Relaxed structures from a DFT study of CH3CH2CHC adsorbed on Mo(110)

They can include metastable forms and reference structures, such as a clean host or a free molecule. Learned potentials proposed many of the starting structures, and made any amorphous part.

A slab (C4H6Mo64), relaxed in rev-vdW-DF2 with the first 32 atoms held:
74
Lattice="10.9074 0 0 -3.6358 10.2836 0 0 0 25" pbc="T T F"
Mo 0 0 6
Mo 2.727 0 6
Mo 5.454 0 6
Mo 8.181 0 6
Mo -0.909 2.571 6
Mo 1.818 2.571 6
Mo 4.545 2.571 6
Mo 7.272 2.571 6
Mo -1.818 5.142 6
Mo 0.909 5.142 6
Mo 3.636 5.142 6
Mo 6.363 5.142 6
Mo -2.727 7.713 6
Mo 0 7.713 6
Mo 2.727 7.713 6
Mo 5.454 7.713 6
Mo 0.909 1.285 8.226
Mo 3.636 1.285 8.226
Mo 6.363 1.285 8.226
Mo 9.089 1.285 8.226
Mo 0 3.856 8.226
Mo 2.727 3.856 8.226
Mo 5.454 3.856 8.226
Mo 8.181 3.856 8.226
Mo -0.909 6.427 8.226
Mo 1.818 6.427 8.226
Mo 4.545 6.427 8.226
Mo 7.272 6.427 8.226
Mo -1.818 8.998 8.226
Mo 0.909 8.998 8.226
Mo 3.636 8.998 8.226
Mo 6.363 8.998 8.226
Mo 6.381 5.175 10.421
Mo -0.939 10.257 10.433
Mo 8.169 0.005 10.468
Mo 10.899 0 10.466
Mo -0.907 2.571 10.462
Mo 1.827 2.562 10.476
Mo 4.546 2.566 10.459
Mo 7.263 2.573 10.473
Mo -1.813 5.137 10.463
Mo 0.92 5.129 10.466
Mo 3.645 5.141 10.476
Mo 0 7.702 10.464
Mo 2.726 7.711 10.454
Mo 5.445 7.721 10.464
Mo 8.178 7.71 10.464
Mo 1.81 10.277 10.472
Mo 3.604 1.212 12.605
Mo 0.91 1.288 12.611
Mo 9.059 1.296 12.607
Mo 0.029 3.84 12.614
Mo 5.458 3.874 12.601
Mo 8.181 3.863 12.585
Mo -0.919 6.432 12.595
Mo 1.828 6.41 12.61
Mo 7.273 6.425 12.58
Mo 4.53 6.467 12.616
Mo -1.834 9.005 12.594
Mo 0.917 8.965 12.591
Mo 3.62 9.005 12.612
Mo 6.365 9.006 12.6
Mo 6.37 1.273 12.721
Mo 2.697 3.921 12.695
C 4.892 2.249 13.906
C 4.364 3.412 14.558
H 3.221 3.429 14.679
H 4.944 6.17 15.113
H 6.073 4.016 15.699
C 4.975 4.094 15.775
C 4.546 5.546 15.944
H 3.451 5.652 15.948
H 4.684 3.52 16.676
H 4.939 5.98 16.876

A slab (C4H6Mo64), relaxed in rev-vdW-DF2 with the first 32 atoms held:
74
Lattice="10.9074 0 0 -3.6358 10.2836 0 0 0 25" pbc="T T F"
Mo 0 0 6
Mo 2.727 0 6
Mo 5.454 0 6
Mo 8.181 0 6
Mo -0.909 2.571 6
Mo 1.818 2.571 6
Mo 4.545 2.571 6
Mo 7.272 2.571 6
Mo -1.818 5.142 6
Mo 0.909 5.142 6
Mo 3.636 5.142 6
Mo 6.363 5.142 6
Mo -2.727 7.713 6
Mo 0 7.713 6
Mo 2.727 7.713 6
Mo 5.454 7.713 6
Mo 0.909 1.285 8.226
Mo 3.636 1.285 8.226
Mo 6.363 1.285 8.226
Mo 9.089 1.285 8.226
Mo 0 3.856 8.226
Mo 2.727 3.856 8.226
Mo 5.454 3.856 8.226
Mo 8.181 3.856 8.226
Mo -0.909 6.427 8.226
Mo 1.818 6.427 8.226
Mo 4.545 6.427 8.226
Mo 7.272 6.427 8.226
Mo -1.818 8.998 8.226
Mo 0.909 8.998 8.226
Mo 3.636 8.998 8.226
Mo 6.363 8.998 8.226
Mo 5.475 0.022 10.434
Mo 1.821 2.569 10.449
Mo 9.073 5.119 10.437
Mo 0.001 0.001 10.456
Mo 2.733 0 10.476
Mo 8.183 0.001 10.461
Mo -0.904 2.569 10.466
Mo 4.544 2.572 10.461
Mo 7.265 2.571 10.464
Mo 0.9 5.144 10.485
Mo 3.636 5.14 10.456
Mo 6.358 5.143 10.46
Mo -2.724 7.706 10.483
Mo -0.003 7.715 10.469
Mo 2.72 7.718 10.476
Mo 5.452 7.714 10.453
Mo 0.902 1.297 12.619
Mo 3.63 1.295 12.591
Mo 6.354 1.281 12.586
Mo 9.097 1.288 12.596
Mo 0.05 3.803 12.609
Mo 2.728 3.852 12.602
Mo 5.469 3.858 12.607
Mo 8.16 3.89 12.604
Mo 4.541 6.435 12.602
Mo 7.232 6.452 12.591
Mo 0.926 9.014 12.624
Mo 3.672 8.992 12.607
Mo 6.333 9.011 12.62
Mo -0.935 6.408 12.686
Mo 1.853 6.406 12.663
Mo -1.903 9.053 12.712
H -1.258 4.718 13.704
C -0.569 8.143 13.922
C 0.554 7.344 14.182
H 1.961 6.284 15.437
C 1.102 6.975 15.551
H 2.306 8.77 15.811
H 0.322 6.404 16.087
C 1.527 8.206 16.351
H 0.673 8.881 16.507
H 1.931 7.914 17.33

A slab (C4H6Mo64), relaxed in rev-vdW-DF2 with the first 32 atoms held:
74
Lattice="10.9074 0 0 -3.6358 10.2836 0 0 0 25" pbc="T T F"
Mo 0 0 6
Mo 2.727 0 6
Mo 5.454 0 6
Mo 8.181 0 6
Mo -0.909 2.571 6
Mo 1.818 2.571 6
Mo 4.545 2.571 6
Mo 7.272 2.571 6
Mo -1.818 5.142 6
Mo 0.909 5.142 6
Mo 3.636 5.142 6
Mo 6.363 5.142 6
Mo -2.727 7.713 6
Mo 0 7.713 6
Mo 2.727 7.713 6
Mo 5.454 7.713 6
Mo 0.909 1.285 8.226
Mo 3.636 1.285 8.226
Mo 6.363 1.285 8.226
Mo 9.089 1.285 8.226
Mo 0 3.856 8.226
Mo 2.727 3.856 8.226
Mo 5.454 3.856 8.226
Mo 8.181 3.856 8.226
Mo -0.909 6.427 8.226
Mo 1.818 6.427 8.226
Mo 4.545 6.427 8.226
Mo 7.272 6.427 8.226
Mo -1.818 8.998 8.226
Mo 0.909 8.998 8.226
Mo 3.636 8.998 8.226
Mo 6.363 8.998 8.226
Mo 3.658 5.18 10.424
Mo 7.238 10.238 10.405
Mo 2.704 0.009 10.476
Mo 5.426 0.021 10.479
Mo -0.898 2.554 10.479
Mo 1.827 2.568 10.451
Mo 4.532 2.584 10.48
Mo 7.277 2.568 10.459
Mo -1.797 5.126 10.475
Mo 0.924 5.131 10.474
Mo 6.377 5.137 10.466
Mo -2.72 7.7 10.466
Mo 0.002 7.711 10.466
Mo 2.719 7.724 10.459
Mo 5.449 7.708 10.458
Mo 4.53 10.282 10.458
Mo 0.822 1.142 12.614
Mo 6.375 1.299 12.589
Mo 9.052 1.281 12.603
Mo 8.21 3.847 12.608
Mo 5.518 3.868 12.588
Mo 2.805 3.998 12.614
Mo -0.877 6.396 12.6
Mo 1.817 6.449 12.607
Mo 4.553 6.45 12.588
Mo 7.282 6.424 12.606
Mo -1.828 8.976 12.602
Mo 0.889 9.019 12.578
Mo 3.634 9.003 12.606
Mo 6.354 8.982 12.589
Mo 0.084 3.803 12.683
Mo 3.569 1.379 12.769
C 1.645 2.583 13.831
H 3.929 0.716 14.631
C 2.799 2.696 14.646
H 3.089 3.68 15.07
C 3.477 1.533 15.338
H 5.362 2.543 15.719
H 2.712 0.93 15.855
C 4.613 1.948 16.265
H 5.12 1.068 16.685
H 4.224 2.554 17.096

A slab (C4H6Mo64), relaxed in rev-vdW-DF2 with the first 32 atoms held:
74
Lattice="10.9074 0 0 -3.6358 10.2836 0 0 0 25" pbc="T T F"
Mo 0 0 6
Mo 2.727 0 6
Mo 5.454 0 6
Mo 8.181 0 6
Mo -0.909 2.571 6
Mo 1.818 2.571 6
Mo 4.545 2.571 6
Mo 7.272 2.571 6
Mo -1.818 5.142 6
Mo 0.909 5.142 6
Mo 3.636 5.142 6
Mo 6.363 5.142 6
Mo -2.727 7.713 6
Mo 0 7.713 6
Mo 2.727 7.713 6
Mo 5.454 7.713 6
Mo 0.909 1.285 8.226
Mo 3.636 1.285 8.226
Mo 6.363 1.285 8.226
Mo 9.089 1.285 8.226
Mo 0 3.856 8.226
Mo 2.727 3.856 8.226
Mo 5.454 3.856 8.226
Mo 8.181 3.856 8.226
Mo -0.909 6.427 8.226
Mo 1.818 6.427 8.226
Mo 4.545 6.427 8.226
Mo 7.272 6.427 8.226
Mo -1.818 8.998 8.226
Mo 0.909 8.998 8.226
Mo 3.636 8.998 8.226
Mo 6.363 8.998 8.226
Mo 6.388 5.17 10.421
Mo -0.925 10.246 10.432
Mo 5.441 0.005 10.476
Mo 8.164 0.007 10.466
Mo 1.814 2.561 10.472
Mo 4.54 2.57 10.458
Mo 7.268 2.58 10.477
Mo 9.997 2.57 10.454
Mo -1.807 5.137 10.464
Mo 0.918 5.133 10.468
Mo 3.641 5.134 10.473
Mo 0.003 7.705 10.466
Mo 2.726 7.714 10.462
Mo 5.447 7.716 10.463
Mo 8.178 7.71 10.464
Mo 7.262 10.28 10.464
Mo 3.577 1.229 12.605
Mo 0.875 1.282 12.591
Mo 9.069 1.29 12.61
Mo 0.011 3.844 12.612
Mo 5.469 3.867 12.602
Mo 8.222 3.856 12.615
Mo -0.903 6.432 12.6
Mo 1.838 6.403 12.607
Mo 4.55 6.43 12.586
Mo 7.269 6.427 12.581
Mo -1.807 8.986 12.593
Mo 0.91 8.999 12.611
Mo 3.61 9.021 12.614
Mo 6.37 8.99 12.595
Mo 6.432 1.279 12.696
Mo 2.713 3.859 12.72
C 4.125 2.788 13.905
C 5.395 2.681 14.562
H 5.797 1.612 14.683
H 7.797 4.148 15.14
H 5.384 4.493 15.705
C 5.824 3.484 15.783
H 7.799 2.568 15.976
C 7.333 3.566 15.967
H 5.372 3.014 16.678
H 7.598 4.081 16.902

A slab (C4H6Mo64), relaxed in rev-vdW-DF2 with the first 32 atoms held:
74
Lattice="10.9074 0 0 -3.6358 10.2836 0 0 0 25" pbc="T T F"
Mo 0 0 6
Mo 2.727 0 6
Mo 5.454 0 6
Mo 8.181 0 6
Mo -0.909 2.571 6
Mo 1.818 2.571 6
Mo 4.545 2.571 6
Mo 7.272 2.571 6
Mo -1.818 5.142 6
Mo 0.909 5.142 6
Mo 3.636 5.142 6
Mo 6.363 5.142 6
Mo -2.727 7.713 6
Mo 0 7.713 6
Mo 2.727 7.713 6
Mo 5.454 7.713 6
Mo 0.909 1.285 8.226
Mo 3.636 1.285 8.226
Mo 6.363 1.285 8.226
Mo 9.089 1.285 8.226
Mo 0 3.856 8.226
Mo 2.727 3.856 8.226
Mo 5.454 3.856 8.226
Mo 8.181 3.856 8.226
Mo -0.909 6.427 8.226
Mo 1.818 6.427 8.226
Mo 4.545 6.427 8.226
Mo 7.272 6.427 8.226
Mo -1.818 8.998 8.226
Mo 0.909 8.998 8.226
Mo 3.636 8.998 8.226
Mo 6.363 8.998 8.226
Mo 4.526 2.535 10.424
Mo -2.704 7.738 10.428
Mo 10.904 0.004 10.464
Mo 1.811 2.57 10.464
Mo 7.259 2.576 10.479
Mo 9.986 2.576 10.462
Mo 0.905 5.14 10.458
Mo 3.636 5.128 10.475
Mo 6.352 5.136 10.451
Mo 9.081 5.152 10.473
Mo 0.005 7.709 10.463
Mo 2.734 7.704 10.466
Mo 5.465 7.701 10.472
Mo -0.911 10.28 10.465
Mo 1.821 10.279 10.464
Mo 4.545 10.28 10.462
Mo 0.913 1.284 12.591
Mo 3.652 1.294 12.593
Mo 6.364 1.292 12.607
Mo 9.076 1.288 12.607
Mo 8.233 3.818 12.643
Mo -0.018 3.86 12.602
Mo 2.717 3.855 12.591
Mo -0.897 6.425 12.613
Mo 1.807 6.425 12.605
Mo 7.286 6.445 12.644
Mo -1.811 8.997 12.588
Mo 0.921 9.001 12.601
Mo 3.649 8.976 12.605
Mo 6.365 8.996 12.591
Mo 5.452 3.85 12.655
Mo 4.523 6.427 12.671
C 5.973 5.34 13.975
C 6.905 5.806 14.918
H 8.163 4.034 14.974
H -1.198 6.033 15.3
H 6.683 6.737 15.462
C 7.879 4.899 15.633
C -1.774 5.596 16.14
H 7.356 4.411 16.48
H -1.109 4.9 16.67
H -2.031 6.421 16.822
